Relaxed surfaces of La2Pd4Zn3 (Cmce)

Miller indices refer to the conventional cell with roughly a = 5.7 Å, b = 16.0 Å, c = 7.6 Å. A slab's termination, or an adsorbate's site, needn't be the most stable one. Unless it was free, the lattice is the bulk crystal's, which may come from another functional.

A (021) slab with S added as an adsorbate (La16Pd32SZn24), relaxed in RPBE with the first 37 atoms held:
73
Lattice="2.8659 11.1473 0 -11.5561 0 0 0 0 26.8219" pbc="T T F"
Zn -2.037 3.512 6.658
La -4.165 1.015 7.58
La -10.061 2.586 7.646
Pd -8.403 5.134 7.633
La -2.713 6.693 7.585
Pd -6.992 10.707 7.625
La -8.598 8.155 7.657
Zn -7.387 0.339 8.04
Zn -6.62 3.248 8.026
Zn -5.928 5.91 8.032
Zn -5.193 8.842 8.046
Pd -4.048 4.004 8.374
Pd -2.635 9.596 8.475
Pd -1.592 1.902 8.672
Pd -0.869 4.678 8.68
Pd -0.178 7.53 8.684
Pd 0.508 10.209 8.683
Zn 1.38 5.612 9.529
Zn 2.794 11.144 9.527
Pd -6.083 1.562 10.046
Pd -9.224 0.913 10.08
Pd -8.523 3.644 10.075
Pd -7.778 6.494 10.084
Pd -4.659 7.138 10.057
Pd -7.081 9.217 10.089
Zn -3.482 2.424 10.466
Zn -2.792 5.129 10.455
Zn -2.053 7.973 10.483
Zn -1.341 10.727 10.495
La 1.251 8.582 11.133
La -0.142 3.016 11.166
La -5.854 4.463 11.25
La -4.413 10.058 11.272
Pd -1.906 0.509 11.535
Pd -0.487 6.049 11.536
Zn -8.266 2.128 12.16
Zn -6.792 7.686 12.162
Pd -3.029 3.78 12.806
Pd -1.588 9.295 12.799
La -9.19 5.341 13.056
La -7.763 10.899 13.077
La -4.772 1.212 13.17
La -3.394 6.827 13.155
Zn -1.428 1.866 13.842
Zn 0.715 10.255 13.831
Zn -0.688 4.701 13.867
Zn 0.001 7.389 13.858
Pd -7.988 0.583 14.233
Pd -10.42 2.688 14.256
Pd -7.329 3.303 14.252
Pd -6.534 6.167 14.266
Pd -8.966 8.244 14.263
Pd -5.835 8.872 14.275
Zn -4.933 4.158 14.711
Zn -3.459 9.796 14.803
Pd -2.658 5.097 15.527
Pd -3.358 2.224 15.553
Pd -1.906 7.916 15.604
Pd -1.165 10.721 15.622
Pd -0.836 0.263 15.839
Pd 0.539 5.819 15.957
Zn -9.877 1.014 16.296
Zn -9.211 3.886 16.307
Zn -8.445 6.574 16.285
Zn -7.645 9.465 16.268
La -6.478 1.63 16.673
Pd -6.728 4.647 16.659
La 0.681 8.837 16.739
Pd -5.199 10.285 16.706
La -0.946 3.214 16.877
La -4.792 6.933 16.881
Zn -1.346 6.453 17.668
S -3.093 4.945 18.165

A (021) slab with S added as an adsorbate (La16Pd32SZn24), relaxed in RPBE with the first 37 atoms held:
73
Lattice="2.8659 11.1473 0 -11.5561 0 0 0 0 26.8219" pbc="T T F"
Zn -2.037 3.512 6.658
La -4.165 1.015 7.58
La -10.061 2.586 7.646
Pd -8.403 5.134 7.633
La -2.713 6.693 7.585
Pd -6.992 10.707 7.625
La -8.598 8.155 7.657
Zn -7.387 0.339 8.04
Zn -6.62 3.248 8.026
Zn -5.928 5.91 8.032
Zn -5.193 8.842 8.046
Pd -4.048 4.004 8.374
Pd -2.635 9.596 8.475
Pd -1.592 1.902 8.672
Pd -0.869 4.678 8.68
Pd -0.178 7.53 8.684
Pd 0.508 10.209 8.683
Zn 1.38 5.612 9.529
Zn 2.794 11.144 9.527
Pd -6.083 1.562 10.046
Pd -9.224 0.913 10.08
Pd -8.523 3.644 10.075
Pd -7.778 6.494 10.084
Pd -4.659 7.138 10.057
Pd -7.081 9.217 10.089
Zn -3.482 2.424 10.466
Zn -2.792 5.129 10.455
Zn -2.053 7.973 10.483
Zn -1.341 10.727 10.495
La 1.251 8.582 11.133
La -0.142 3.016 11.166
La -5.854 4.463 11.25
La -4.413 10.058 11.272
Pd -1.906 0.509 11.535
Pd -0.487 6.049 11.536
Zn -8.266 2.128 12.16
Zn -6.792 7.686 12.162
Pd -3.05 3.734 12.826
Pd -1.589 9.346 12.826
La -7.754 10.904 13.045
La -9.221 5.333 13.101
La -3.358 6.8 13.15
La -4.847 1.254 13.153
Zn -1.453 1.823 13.815
Zn 0.725 10.245 13.801
Zn -0.718 4.663 13.884
Zn -0.019 7.387 13.866
Pd -7.949 0.591 14.232
Pd -5.833 8.896 14.233
Pd -10.414 2.673 14.278
Pd -7.309 3.315 14.265
Pd -6.6 6.203 14.267
Pd -8.989 8.244 14.291
Zn -4.937 4.275 14.736
Zn -3.449 9.783 14.757
Pd -3.389 2.361 15.537
Pd -2.65 5.158 15.629
Pd -1.176 10.743 15.562
Pd -0.635 0.159 15.693
Pd -1.901 7.897 15.65
Pd 0.537 5.795 15.953
Zn -9.756 1.013 16.311
Zn -9.177 3.877 16.338
Zn -8.49 6.566 16.326
Zn -7.607 9.402 16.31
Pd -6.7 4.679 16.683
La -5.005 7.19 16.677
Pd -5.167 10.24 16.68
La -0.894 2.995 16.784
La 0.646 8.892 16.764
La -6.349 1.669 16.9
S -3.687 0.994 17.581
Zn -1.423 6.264 17.651

A (041) slab with H added as an adsorbate (HLa24Pd48Zn36), relaxed in RPBE with the first 59 atoms held:
109
Lattice="11.5098 0 0 -2.8774 17.4678 0 0 0 26.3869" pbc="T T F"
Zn 5.754 13.764 6.748
La 0.001 9.911 6.813
La 5.754 10.019 6.808
Zn 1.552 7.095 7.084
Zn 4.261 7.122 7.088
Zn 7.247 7.121 7.084
Zn 9.96 7.094 7.081
Pd 2.88 9.378 7.573
Pd 8.63 9.374 7.57
Pd 2.883 4.845 7.904
Pd 8.626 4.845 7.901
La 2.85 12.748 8.048
La 8.661 12.745 8.038
Zn 2.872 17.414 8.409
Zn 8.635 17.413 8.408
Pd 1.433 2.156 8.549
Pd 10.077 2.157 8.545
Pd -1.411 15.191 8.506
Pd 1.405 15.192 8.502
Pd 4.321 15.203 8.467
Pd 7.187 15.201 8.469
Pd 4.321 2.155 8.554
Pd 7.186 2.154 8.551
La 0.001 4.785 8.856
La 5.754 4.776 8.856
Pd -0.003 12.562 8.915
Pd 5.757 12.514 9.09
Pd 0 8.064 9.238
Pd 5.754 8.079 9.26
Zn -1.399 10.331 9.617
Zn 1.396 10.334 9.62
Zn 4.319 10.309 9.631
Zn 7.192 10.306 9.626
La 2.875 7.116 10.013
La 8.634 7.116 10.009
La 0.002 17.189 10.095
La 5.752 17.208 10.1
Zn 2.875 3.482 10.225
Zn 8.634 3.48 10.222
Zn -1.42 14.01 10.805
Zn 1.409 14.011 10.802
Zn 4.334 14.04 10.814
Zn 7.187 14.04 10.815
Pd 2.881 16.266 10.975
Pd 8.629 16.274 10.989
Pd 2.872 11.771 11.293
Pd 8.638 11.764 11.291
La 0.004 2.041 11.37
La 5.75 2.038 11.406
Zn 0 6.864 11.943
Zn 5.755 6.864 11.943
Pd -1.426 9.024 11.917
Pd 1.427 9.028 11.919
Pd 4.328 9.018 11.933
Pd 7.182 9.015 11.93
Pd 1.426 4.705 11.97
Pd 4.327 4.714 11.957
Pd 7.181 4.711 11.954
Pd 10.083 4.701 11.968
La -0.003 11.684 12.513
La 5.759 11.692 12.475
Pd 2.862 1.967 12.599
Pd 8.646 1.966 12.598
Pd 0.004 14.922 12.9
Pd 5.75 14.935 12.914
Zn -1.459 17.184 13.083
Zn 1.447 17.16 13.072
Zn 4.302 17.165 13.076
Zn 7.224 17.185 13.084
Zn 2.875 10.249 13.664
Zn 8.635 10.256 13.655
La 2.882 13.99 13.785
La 8.627 14.002 13.794
La 2.884 6.61 13.882
La 8.617 6.608 13.873
Zn 1.4 3.416 14.283
Zn 4.323 3.408 14.259
Zn 7.186 3.417 14.256
Zn 10.107 3.431 14.272
Pd 5.748 5.638 14.614
Pd -0.004 5.678 14.744
Pd 5.753 1.208 14.814
Pd 0.004 1.181 14.947
La -0.001 8.95 15.046
La 5.747 8.982 15.033
Pd -1.432 11.567 15.343
Pd 1.429 11.573 15.339
Pd 4.317 11.592 15.335
Pd 7.187 11.584 15.333
Pd -1.471 16.001 15.383
Pd 1.437 15.99 15.414
Pd 4.307 15.99 15.418
Pd 7.232 16 15.384
Zn -0.008 13.783 15.475
Zn 5.758 13.791 15.476
La 2.847 0.98 15.845
La 8.68 0.992 15.851
Pd 2.89 8.881 15.986
Pd 8.613 8.904 15.974
Pd 2.914 4.336 16.334
Pd 8.553 4.311 16.399
Zn 1.62 6.619 16.809
Zn 4.314 6.609 16.81
Zn 7.197 6.609 16.771
Zn 9.861 6.623 16.77
La 5.742 3.685 17.108
La -0.013 3.793 17.101
Zn 2.867 17.408 17.143
H 9.005 2.988 17.496

A (041) slab with H added as an adsorbate (HLa24Pd48Zn36), relaxed in RPBE with the first 59 atoms held:
109
Lattice="11.5098 0 0 -2.8774 17.4678 0 0 0 26.3869" pbc="T T F"
Zn 5.754 13.764 6.748
La 0.001 9.911 6.813
La 5.754 10.019 6.808
Zn 1.552 7.095 7.084
Zn 4.261 7.122 7.088
Zn 7.247 7.121 7.084
Zn 9.96 7.094 7.081
Pd 2.88 9.378 7.573
Pd 8.63 9.374 7.57
Pd 2.883 4.845 7.904
Pd 8.626 4.845 7.901
La 2.85 12.748 8.048
La 8.661 12.745 8.038
Zn 2.872 17.414 8.409
Zn 8.635 17.413 8.408
Pd 1.433 2.156 8.549
Pd 10.077 2.157 8.545
Pd -1.411 15.191 8.506
Pd 1.405 15.192 8.502
Pd 4.321 15.203 8.467
Pd 7.187 15.201 8.469
Pd 4.321 2.155 8.554
Pd 7.186 2.154 8.551
La 0.001 4.785 8.856
La 5.754 4.776 8.856
Pd -0.003 12.562 8.915
Pd 5.757 12.514 9.09
Pd 0 8.064 9.238
Pd 5.754 8.079 9.26
Zn -1.399 10.331 9.617
Zn 1.396 10.334 9.62
Zn 4.319 10.309 9.631
Zn 7.192 10.306 9.626
La 2.875 7.116 10.013
La 8.634 7.116 10.009
La 0.002 17.189 10.095
La 5.752 17.208 10.1
Zn 2.875 3.482 10.225
Zn 8.634 3.48 10.222
Zn -1.42 14.01 10.805
Zn 1.409 14.011 10.802
Zn 4.334 14.04 10.814
Zn 7.187 14.04 10.815
Pd 2.881 16.266 10.975
Pd 8.629 16.274 10.989
Pd 2.872 11.771 11.293
Pd 8.638 11.764 11.291
La 0.004 2.041 11.37
La 5.75 2.038 11.406
Zn 0 6.864 11.943
Zn 5.755 6.864 11.943
Pd -1.426 9.024 11.917
Pd 1.427 9.028 11.919
Pd 4.328 9.018 11.933
Pd 7.182 9.015 11.93
Pd 1.426 4.705 11.97
Pd 4.327 4.714 11.957
Pd 7.181 4.711 11.954
Pd 10.083 4.701 11.968
La 0.001 11.687 12.515
La 5.755 11.694 12.48
Pd 2.853 1.974 12.61
Pd 8.648 1.956 12.563
Pd 0.016 14.919 12.897
Pd 5.744 14.934 12.912
Zn -1.442 17.167 13.06
Zn 1.456 17.168 13.079
Zn 4.317 17.184 13.096
Zn 7.201 17.181 13.074
Zn 2.875 10.249 13.666
Zn 8.633 10.259 13.654
La 2.887 14.002 13.8
La 8.632 13.995 13.788
La 2.87 6.607 13.883
La 8.626 6.631 13.877
Zn 7.192 3.369 14.246
Zn 1.372 3.434 14.302
Zn 4.321 3.409 14.255
Zn 10.093 3.414 14.253
Pd 5.755 5.635 14.59
Pd -0.022 5.699 14.706
Pd 0.008 1.177 14.821
Pd 5.767 1.206 14.841
La 0.002 8.95 15.042
La 5.739 8.968 15.026
Pd -1.434 11.575 15.339
Pd 1.428 11.578 15.336
Pd 4.316 11.594 15.332
Pd 7.182 11.585 15.328
Pd -1.469 16.009 15.368
Pd 1.439 16.001 15.423
Pd 4.323 16.016 15.428
Pd 7.232 15.995 15.362
Zn -0.009 13.789 15.472
Zn 5.759 13.794 15.474
La 2.836 0.993 15.832
La 8.804 1.006 16.035
Pd 2.88 8.875 15.986
Pd 8.611 8.923 15.978
Pd 8.558 4.477 16.204
Pd 2.896 4.345 16.319
Zn 1.571 6.594 16.802
Zn 4.29 6.618 16.806
Zn 7.169 6.668 16.807
Zn 9.896 6.678 16.802
La -0.17 3.723 17.138
La 5.743 3.736 17.068
Zn 2.862 17.429 17.144
H 10.026 1.941 17.823

A (041) slab with S added as an adsorbate (La24Pd48SZn36), relaxed in RPBE with the first 59 atoms held:
109
Lattice="11.5098 0 0 -2.8774 17.4678 0 0 0 26.3869" pbc="T T F"
Zn 5.754 13.764 6.748
La 0.001 9.911 6.813
La 5.754 10.019 6.808
Zn 1.552 7.095 7.084
Zn 4.261 7.122 7.088
Zn 7.247 7.121 7.084
Zn 9.96 7.094 7.081
Pd 2.88 9.378 7.573
Pd 8.63 9.374 7.57
Pd 2.883 4.845 7.904
Pd 8.626 4.845 7.901
La 2.85 12.748 8.048
La 8.661 12.745 8.038
Zn 2.872 17.414 8.409
Zn 8.635 17.413 8.408
Pd 1.433 2.156 8.549
Pd 10.077 2.157 8.545
Pd -1.411 15.191 8.506
Pd 1.405 15.192 8.502
Pd 4.321 15.203 8.467
Pd 7.187 15.201 8.469
Pd 4.321 2.155 8.554
Pd 7.186 2.154 8.551
La 0.001 4.785 8.856
La 5.754 4.776 8.856
Pd -0.003 12.562 8.915
Pd 5.757 12.514 9.09
Pd 0 8.064 9.238
Pd 5.754 8.079 9.26
Zn -1.399 10.331 9.617
Zn 1.396 10.334 9.62
Zn 4.319 10.309 9.631
Zn 7.192 10.306 9.626
La 2.875 7.116 10.013
La 8.634 7.116 10.009
La 0.002 17.189 10.095
La 5.752 17.208 10.1
Zn 2.875 3.482 10.225
Zn 8.634 3.48 10.222
Zn -1.42 14.01 10.805
Zn 1.409 14.011 10.802
Zn 4.334 14.04 10.814
Zn 7.187 14.04 10.815
Pd 2.881 16.266 10.975
Pd 8.629 16.274 10.989
Pd 2.872 11.771 11.293
Pd 8.638 11.764 11.291
La 0.004 2.041 11.37
La 5.75 2.038 11.406
Zn 0 6.864 11.943
Zn 5.755 6.864 11.943
Pd -1.426 9.024 11.917
Pd 1.427 9.028 11.919
Pd 4.328 9.018 11.933
Pd 7.182 9.015 11.93
Pd 1.426 4.705 11.97
Pd 4.327 4.714 11.957
Pd 7.181 4.711 11.954
Pd 10.083 4.701 11.968
La -0.002 11.689 12.5
La 5.756 11.696 12.468
Pd 2.87 2.005 12.642
Pd 8.646 1.959 12.572
Pd 0.007 14.933 12.894
Pd 5.745 14.942 12.913
Zn -1.451 17.196 13.078
Zn 1.452 17.184 13.074
Zn 4.29 17.176 13.083
Zn 7.23 17.186 13.081
Zn 8.636 10.284 13.636
Zn 2.873 10.235 13.668
La 8.633 6.673 13.844
La 2.873 13.989 13.775
La 8.633 14 13.787
La 2.879 6.561 13.909
Zn 7.181 3.395 14.241
Zn 10.118 3.397 14.249
Zn 1.364 3.434 14.327
Zn 4.378 3.434 14.313
Pd 5.822 5.634 14.721
Pd -0.063 5.669 14.775
Pd 0.007 1.166 14.923
Pd 5.759 1.197 14.862
La 0.032 8.977 15.03
La 5.727 8.988 15.012
Pd -1.431 11.58 15.333
Pd 1.433 11.585 15.331
Pd 4.311 11.588 15.326
Pd 7.18 11.584 15.324
Zn 5.751 13.783 15.446
Pd -1.472 16.011 15.377
Pd 1.414 15.985 15.395
Pd 4.29 15.971 15.41
Pd 7.238 15.971 15.368
Zn -0.014 13.787 15.459
La 2.841 1.007 15.847
La 8.691 0.96 15.9
Pd 2.889 8.845 15.987
Pd 8.624 8.988 15.964
Pd 8.619 4.556 16.157
Pd 2.895 4.33 16.346
Zn 1.574 6.589 16.828
Zn 4.298 6.561 16.81
Zn 7.243 6.729 16.753
Zn 9.926 6.758 16.755
Zn 2.807 17.34 17.146
La 5.953 3.625 17.221
La -0.178 3.758 17.205
S 8.677 2.823 18.05

A (041) slab with S added as an adsorbate (La24Pd48SZn36), relaxed in RPBE with the first 59 atoms held:
109
Lattice="11.5098 0 0 -2.8774 17.4678 0 0 0 26.3869" pbc="T T F"
Zn 5.754 13.764 6.748
La 0.001 9.911 6.813
La 5.754 10.019 6.808
Zn 1.552 7.095 7.084
Zn 4.261 7.122 7.088
Zn 7.247 7.121 7.084
Zn 9.96 7.094 7.081
Pd 2.88 9.378 7.573
Pd 8.63 9.374 7.57
Pd 2.883 4.845 7.904
Pd 8.626 4.845 7.901
La 2.85 12.748 8.048
La 8.661 12.745 8.038
Zn 2.872 17.414 8.409
Zn 8.635 17.413 8.408
Pd 1.433 2.156 8.549
Pd 10.077 2.157 8.545
Pd -1.411 15.191 8.506
Pd 1.405 15.192 8.502
Pd 4.321 15.203 8.467
Pd 7.187 15.201 8.469
Pd 4.321 2.155 8.554
Pd 7.186 2.154 8.551
La 0.001 4.785 8.856
La 5.754 4.776 8.856
Pd -0.003 12.562 8.915
Pd 5.757 12.514 9.09
Pd 0 8.064 9.238
Pd 5.754 8.079 9.26
Zn -1.399 10.331 9.617
Zn 1.396 10.334 9.62
Zn 4.319 10.309 9.631
Zn 7.192 10.306 9.626
La 2.875 7.116 10.013
La 8.634 7.116 10.009
La 0.002 17.189 10.095
La 5.752 17.208 10.1
Zn 2.875 3.482 10.225
Zn 8.634 3.48 10.222
Zn -1.42 14.01 10.805
Zn 1.409 14.011 10.802
Zn 4.334 14.04 10.814
Zn 7.187 14.04 10.815
Pd 2.881 16.266 10.975
Pd 8.629 16.274 10.989
Pd 2.872 11.771 11.293
Pd 8.638 11.764 11.291
La 0.004 2.041 11.37
La 5.75 2.038 11.406
Zn 0 6.864 11.943
Zn 5.755 6.864 11.943
Pd -1.426 9.024 11.917
Pd 1.427 9.028 11.919
Pd 4.328 9.018 11.933
Pd 7.182 9.015 11.93
Pd 1.426 4.705 11.97
Pd 4.327 4.714 11.957
Pd 7.181 4.711 11.954
Pd 10.083 4.701 11.968
La -0.005 11.691 12.511
La 5.757 11.693 12.485
Pd 2.881 1.969 12.616
Pd 8.63 1.965 12.566
Pd 0.006 14.925 12.923
Pd 5.754 14.933 12.919
Zn 4.328 17.177 13.049
Zn 1.432 17.143 13.064
Zn -1.472 17.192 13.085
Zn 7.212 17.21 13.091
Zn 2.874 10.251 13.663
Zn 8.636 10.254 13.655
La 2.86 13.986 13.8
La 8.631 14.005 13.793
La 2.875 6.599 13.882
La 8.639 6.62 13.872
Zn 1.393 3.396 14.267
Zn 4.354 3.432 14.3
Zn 7.173 3.406 14.262
Zn 10.106 3.361 14.261
Pd -0.005 5.652 14.635
Pd 5.77 5.68 14.645
Pd 5.739 1.189 14.736
Pd -0.015 1.163 14.983
La 5.749 8.945 15.022
La 0.009 8.959 15.026
Pd -1.434 11.578 15.338
Pd 1.429 11.585 15.337
Pd 4.324 11.563 15.336
Pd 7.189 11.566 15.334
Pd 4.315 15.954 15.34
Pd -1.489 16.005 15.38
Pd 1.413 16.002 15.437
Pd 7.21 16.005 15.368
Zn -0.02 13.792 15.503
Zn 5.764 13.765 15.461
La 2.831 0.984 15.812
La 8.599 0.984 15.997
Pd 2.877 8.873 15.98
Pd 8.636 8.905 15.974
Pd 8.669 4.446 16.223
Pd 2.855 4.348 16.322
Zn 1.523 6.638 16.805
Zn 4.246 6.58 16.802
Zn 7.278 6.639 16.79
Zn 10.007 6.677 16.802
La -0.004 3.824 17.074
La 5.863 3.656 17.189
Zn 2.888 17.173 17.16
S 6.913 1.317 18.373

A (021) slab with C added as an adsorbate (CLa16Pd32Zn24), relaxed in RPBE with the first 37 atoms held:
73
Lattice="2.8659 11.1473 0 -11.5561 0 0 0 0 26.8219" pbc="T T F"
Zn -2.037 3.512 6.658
La -4.165 1.015 7.58
La -10.061 2.586 7.646
Pd -8.403 5.134 7.633
La -2.713 6.693 7.585
Pd -6.992 10.707 7.625
La -8.598 8.155 7.657
Zn -7.387 0.339 8.04
Zn -6.62 3.248 8.026
Zn -5.928 5.91 8.032
Zn -5.193 8.842 8.046
Pd -4.048 4.004 8.374
Pd -2.635 9.596 8.475
Pd -1.592 1.902 8.672
Pd -0.869 4.678 8.68
Pd -0.178 7.53 8.684
Pd 0.508 10.209 8.683
Zn 1.38 5.612 9.529
Zn 2.794 11.144 9.527
Pd -6.083 1.562 10.046
Pd -9.224 0.913 10.08
Pd -8.523 3.644 10.075
Pd -7.778 6.494 10.084
Pd -4.659 7.138 10.057
Pd -7.081 9.217 10.089
Zn -3.482 2.424 10.466
Zn -2.792 5.129 10.455
Zn -2.053 7.973 10.483
Zn -1.341 10.727 10.495
La 1.251 8.582 11.133
La -0.142 3.016 11.166
La -5.854 4.463 11.25
La -4.413 10.058 11.272
Pd -1.906 0.509 11.535
Pd -0.487 6.049 11.536
Zn -8.266 2.128 12.16
Zn -6.792 7.686 12.162
Pd -2.944 3.741 12.794
Pd -1.582 9.304 12.769
La -7.738 10.931 13.116
La -9.185 5.291 13.155
La -3.314 6.757 13.189
La -4.736 1.249 13.296
Zn -0.035 7.395 13.837
Zn 0.699 10.238 13.805
Zn -1.314 1.856 13.875
Zn -0.626 4.614 13.908
Pd -7.869 0.509 14.138
Pd -7.106 3.322 14.136
Pd -6.393 6.113 14.126
Pd -5.735 8.859 14.148
Pd -8.997 8.249 14.17
Pd -10.084 2.584 14.423
Zn -3.357 9.78 14.8
Zn -4.756 4.156 14.866
Pd -3.159 2.236 15.608
Pd -2.519 5.11 15.65
Pd -1.901 7.879 15.703
Pd -1.088 10.713 15.659
Pd -1.005 0.112 15.91
Pd 0.483 5.969 15.981
Zn -8.365 6.733 16.294
Zn -7.668 9.256 16.264
Pd -6.578 4.834 16.601
Pd -5.178 10.045 16.634
Zn -10.114 0.522 16.669
C -9.61 2.449 16.715
Zn -9.152 4.386 16.695
La -4.978 7.188 16.719
La -7.223 1.844 16.784
La -0.472 3.038 16.846
La 0.681 8.806 16.78
Zn -1.469 6.265 17.736

A (021) slab with C added as an adsorbate (CLa16Pd32Zn24), relaxed in RPBE with the first 37 atoms held:
73
Lattice="2.8659 11.1473 0 -11.5561 0 0 0 0 26.8219" pbc="T T F"
Zn -2.037 3.512 6.658
La -4.165 1.015 7.58
La -10.061 2.586 7.646
Pd -8.403 5.134 7.633
La -2.713 6.693 7.585
Pd -6.992 10.707 7.625
La -8.598 8.155 7.657
Zn -7.387 0.339 8.04
Zn -6.62 3.248 8.026
Zn -5.928 5.91 8.032
Zn -5.193 8.842 8.046
Pd -4.048 4.004 8.374
Pd -2.635 9.596 8.475
Pd -1.592 1.902 8.672
Pd -0.869 4.678 8.68
Pd -0.178 7.53 8.684
Pd 0.508 10.209 8.683
Zn 1.38 5.612 9.529
Zn 2.794 11.144 9.527
Pd -6.083 1.562 10.046
Pd -9.224 0.913 10.08
Pd -8.523 3.644 10.075
Pd -7.778 6.494 10.084
Pd -4.659 7.138 10.057
Pd -7.081 9.217 10.089
Zn -3.482 2.424 10.466
Zn -2.792 5.129 10.455
Zn -2.053 7.973 10.483
Zn -1.341 10.727 10.495
La 1.251 8.582 11.133
La -0.142 3.016 11.166
La -5.854 4.463 11.25
La -4.413 10.058 11.272
Pd -1.906 0.509 11.535
Pd -0.487 6.049 11.536
Zn -8.266 2.128 12.16
Zn -6.792 7.686 12.162
Pd -2.965 3.741 12.735
Pd -1.572 9.305 12.775
La -9.214 5.3 13.073
La -3.307 6.844 13.148
La -7.778 10.874 13.077
La -4.739 1.264 13.242
Zn 0.714 10.128 13.815
Zn -1.473 1.812 13.938
Zn -0.741 4.667 13.891
Zn 0.004 7.355 13.853
Pd -7.91 0.586 14.211
Pd -7.247 3.334 14.191
Pd -5.639 8.899 14.164
Pd -10.373 2.634 14.266
Pd -6.573 6.246 14.259
Pd -8.951 8.183 14.274
Zn -4.866 4.343 14.506
Zn -3.267 9.895 14.85
Pd -2.699 5.202 15.691
Pd -1.781 7.99 15.683
Pd -0.9 10.942 15.747
Pd 2.134 11.04 15.844
Pd 0.64 5.736 15.916
C -2.316 1.272 15.974
Pd -3.923 2.601 16.109
Zn -7.518 9.249 16.219
Zn -9.827 0.86 16.257
Zn -9.03 3.821 16.278
Zn -8.307 6.394 16.313
Pd -6.405 4.504 16.625
La -4.883 7.104 16.687
Pd -5.125 10.159 16.676
La -6.507 1.547 16.797
La -0.811 3.036 16.751
La 0.807 8.615 16.796
Zn -1.397 6.272 17.656

A (041) slab with C added as an adsorbate (CLa24Pd48Zn36), relaxed in RPBE with the first 59 atoms held:
109
Lattice="11.5098 0 0 -2.8774 17.4678 0 0 0 26.3869" pbc="T T F"
Zn 5.754 13.764 6.748
La 0.001 9.911 6.813
La 5.754 10.019 6.808
Zn 1.552 7.095 7.084
Zn 4.261 7.122 7.088
Zn 7.247 7.121 7.084
Zn 9.96 7.094 7.081
Pd 2.88 9.378 7.573
Pd 8.63 9.374 7.57
Pd 2.883 4.845 7.904
Pd 8.626 4.845 7.901
La 2.85 12.748 8.048
La 8.661 12.745 8.038
Zn 2.872 17.414 8.409
Zn 8.635 17.413 8.408
Pd 1.433 2.156 8.549
Pd 10.077 2.157 8.545
Pd -1.411 15.191 8.506
Pd 1.405 15.192 8.502
Pd 4.321 15.203 8.467
Pd 7.187 15.201 8.469
Pd 4.321 2.155 8.554
Pd 7.186 2.154 8.551
La 0.001 4.785 8.856
La 5.754 4.776 8.856
Pd -0.003 12.562 8.915
Pd 5.757 12.514 9.09
Pd 0 8.064 9.238
Pd 5.754 8.079 9.26
Zn -1.399 10.331 9.617
Zn 1.396 10.334 9.62
Zn 4.319 10.309 9.631
Zn 7.192 10.306 9.626
La 2.875 7.116 10.013
La 8.634 7.116 10.009
La 0.002 17.189 10.095
La 5.752 17.208 10.1
Zn 2.875 3.482 10.225
Zn 8.634 3.48 10.222
Zn -1.42 14.01 10.805
Zn 1.409 14.011 10.802
Zn 4.334 14.04 10.814
Zn 7.187 14.04 10.815
Pd 2.881 16.266 10.975
Pd 8.629 16.274 10.989
Pd 2.872 11.771 11.293
Pd 8.638 11.764 11.291
La 0.004 2.041 11.37
La 5.75 2.038 11.406
Zn 0 6.864 11.943
Zn 5.755 6.864 11.943
Pd -1.426 9.024 11.917
Pd 1.427 9.028 11.919
Pd 4.328 9.018 11.933
Pd 7.182 9.015 11.93
Pd 1.426 4.705 11.97
Pd 4.327 4.714 11.957
Pd 7.181 4.711 11.954
Pd 10.083 4.701 11.968
La -0.013 11.699 12.509
La 5.775 11.697 12.484
Pd 2.925 1.984 12.602
Pd 8.573 1.962 12.619
Pd 0.003 14.95 12.891
Pd 5.758 14.943 12.916
Zn -1.427 17.25 13.126
Zn 1.461 17.197 13.102
Zn 4.265 17.16 13.095
Zn 7.206 17.227 13.116
Zn 8.636 10.247 13.652
Zn 2.878 10.256 13.657
La 2.89 13.949 13.776
La 8.642 14.046 13.8
La 2.864 6.62 13.88
La 8.64 6.623 13.866
Zn 1.404 3.321 14.27
Zn 10.115 3.32 14.259
Zn 4.331 3.491 14.297
Zn 7.173 3.503 14.301
Pd -0.007 5.608 14.571
Pd 5.798 1.271 14.758
Pd 5.745 5.736 14.777
Pd -0.006 1.143 15.04
La -0.001 8.947 14.996
La 5.752 8.944 15.027
Pd 4.336 11.545 15.348
Pd 7.201 11.542 15.345
Pd -1.442 11.565 15.336
Pd 1.425 11.558 15.338
Pd 1.456 15.852 15.332
Pd 4.364 15.874 15.393
Pd -1.43 16.022 15.378
Pd 7.248 16.025 15.394
Zn 5.81 13.743 15.464
Zn -0.031 13.754 15.476
La 8.486 0.97 15.916
Pd 2.844 8.905 15.981
Pd 8.658 8.899 15.975
La 3.066 1.026 16.075
Pd 2.764 4.43 16.266
Pd 8.743 4.386 16.281
Zn 4.096 6.634 16.79
Zn 7.411 6.616 16.762
Zn 1.394 6.664 16.822
Zn 10.098 6.655 16.807
C 5.361 1.453 17.013
La -0.019 3.775 17.074
Zn 2.886 16.984 17.15
La 5.757 3.69 17.294
